Relaxed structures: P63/mmc Mg(0001) on P63/mmc Sr(0001)

13 cells of Mg(0001) on 7 of Sr(0001), with [52-70] along [5-4-10]; the film is strained by −0.1% and −0.1% in the plane and +0.2% along its normal. The learned potential PET-MAD placed the film on the substrate, for up to three pairs of terminations. DFT then relaxed up to 6 Å on each side of the interface, with the rest of the substrate held and the rest of the film rigid, and the same atoms of each slab alone.

The interface (Mg65Sr28), relaxed in r2SCAN+rVV10:
93
Lattice="-2.1377 11.1079 0 -8.5509 -7.4053 0 0 0 38.4" pbc="T T F"
Sr -8.542 -4.934 7.19
Sr -6.404 -1.231 7.19
Sr -2.129 -1.231 7.19
Sr -8.542 2.471 7.19
Sr -4.266 2.471 7.19
Sr -6.404 6.174 7.19
Sr -2.129 6.174 7.19
Sr -8.543 -2.46 10.638
Sr -4.267 -2.46 10.638
Sr -6.405 1.243 10.638
Sr -2.13 1.243 10.638
Sr -8.543 4.946 10.638
Sr -4.267 4.946 10.638
Sr -2.13 8.648 10.638
Sr -2.142 -1.233 14.135
Sr -8.557 2.477 14.127
Sr -4.28 2.462 14.127
Sr -6.41 6.168 14.13
Sr -8.556 -4.924 14.171
Sr -6.427 -1.243 14.162
Sr -2.127 6.166 14.16
Sr -6.406 1.26 17.626
Sr -4.28 4.937 17.634
Sr -2.138 8.658 17.645
Sr -4.255 -2.463 17.65
Sr -2.145 1.226 17.67
Sr -8.532 4.931 17.652
Sr -8.543 -2.453 17.818
Mg -3.617 -0.289 20.71
Mg -4.864 2.585 20.664
Mg -8.024 2.832 20.668
Mg -6.24 5.418 20.669
Mg -4.366 7.96 20.676
Mg -2.6 10.603 20.715
Mg -6.703 -0.078 20.837
Mg -7.273 -5.368 20.897
Mg -5.462 -2.901 20.875
Mg -9.743 0.26 20.855
Mg -1.777 2.368 20.916
Mg -3 5.165 20.851
Mg -8.506 -2.564 21.155
Mg -6.541 1.805 23.336
Mg -4.73 4.353 23.349
Mg -2.1 -1.334 23.365
Mg -5.221 -1.061 23.416
Mg -0.308 1.223 23.434
Mg -3.438 1.493 23.385
Mg -9.666 2.112 23.369
Mg -7.847 4.639 23.357
Mg -2.906 6.944 23.413
Mg -6.019 7.2 23.38
Mg -7.012 -3.635 23.51
Mg -8.338 -0.727 23.494
Mg -1.631 4.07 23.509
Mg -7.192 -5.424 25.999
Mg -5.383 -2.861 25.999
Mg -8.508 -2.576 25.999
Mg -3.574 -0.297 25.999
Mg -6.699 -0.012 25.999
Mg -9.823 0.272 25.999
Mg -1.765 2.266 25.999
Mg -4.89 2.551 25.999
Mg -8.014 2.836 25.999
Mg -3.081 5.114 25.999
Mg -6.205 5.399 25.999
Mg -4.396 7.962 25.999
Mg -2.588 10.526 25.999
Mg -7.026 -3.619 28.598
Mg -2.093 -1.341 28.598
Mg -5.217 -1.056 28.598
Mg -8.341 -0.771 28.598
Mg -0.284 1.223 28.598
Mg -3.408 1.508 28.598
Mg -6.533 1.792 28.598
Mg -9.657 2.077 28.598
Mg -1.599 4.071 28.598
Mg -4.724 4.356 28.598
Mg -7.848 4.641 28.598
Mg -2.915 6.919 28.598
Mg -6.039 7.204 28.598
Mg -7.192 -5.423 31.217
Mg -5.383 -2.86 31.217
Mg -8.508 -2.575 31.217
Mg -3.574 -0.296 31.217
Mg -6.699 -0.012 31.217
Mg -9.823 0.273 31.217
Mg -1.765 2.267 31.217
Mg -4.89 2.552 31.217
Mg -8.014 2.837 31.217
Mg -3.081 5.115 31.217
Mg -6.205 5.4 31.217
Mg -4.396 7.963 31.217
Mg -2.588 10.527 31.217

The strained slab of P63/mmc Mg(0001) alone (Mg65), relaxed in r2SCAN+rVV10:
65
Lattice="-2.1377 11.1079 0 -8.5509 -7.4053 0 0 0 24" pbc="T T F"
Mg -7.191 -5.411 6.787
Mg -5.381 -2.851 6.785
Mg -8.506 -2.566 6.788
Mg -3.576 -0.286 6.788
Mg -6.702 0.001 6.788
Mg -9.824 0.282 6.787
Mg -1.766 2.277 6.787
Mg -4.893 2.562 6.788
Mg -8.017 2.848 6.783
Mg -3.081 5.124 6.789
Mg -6.206 5.41 6.787
Mg -4.397 7.975 6.79
Mg -2.588 10.54 6.788
Mg -7.028 -3.608 9.409
Mg -2.095 -1.328 9.406
Mg -5.221 -1.045 9.404
Mg -8.347 -0.76 9.406
Mg -0.284 1.234 9.406
Mg -3.411 1.519 9.406
Mg -6.535 1.803 9.406
Mg -9.659 2.088 9.406
Mg -1.601 4.083 9.406
Mg -4.725 4.366 9.407
Mg -7.85 4.649 9.405
Mg -2.915 6.929 9.408
Mg -6.042 7.214 9.406
Mg -7.192 -5.412 11.999
Mg -5.383 -2.849 11.999
Mg -8.508 -2.564 11.999
Mg -3.574 -0.285 11.999
Mg -6.699 0 11.999
Mg -9.823 0.284 11.999
Mg -1.766 2.278 11.999
Mg -4.89 2.563 11.999
Mg -8.014 2.848 11.999
Mg -3.081 5.126 11.999
Mg -6.205 5.411 11.999
Mg -4.397 7.975 11.999
Mg -2.588 10.538 11.999
Mg -7.026 -3.607 14.598
Mg -2.093 -1.329 14.598
Mg -5.217 -1.044 14.598
Mg -8.342 -0.759 14.598
Mg -0.284 1.235 14.598
Mg -3.408 1.52 14.598
Mg -6.533 1.804 14.598
Mg -9.657 2.089 14.598
Mg -1.6 4.083 14.598
Mg -4.724 4.368 14.598
Mg -7.848 4.653 14.598
Mg -2.915 6.931 14.598
Mg -6.039 7.216 14.598
Mg -7.192 -5.411 17.217
Mg -5.383 -2.848 17.217
Mg -8.508 -2.563 17.217
Mg -3.575 -0.284 17.217
Mg -6.699 0.001 17.217
Mg -9.823 0.285 17.217
Mg -1.766 2.279 17.217
Mg -4.89 2.564 17.217
Mg -8.014 2.849 17.217
Mg -3.081 5.127 17.217
Mg -6.206 5.412 17.217
Mg -4.397 7.976 17.217
Mg -2.588 10.539 17.217
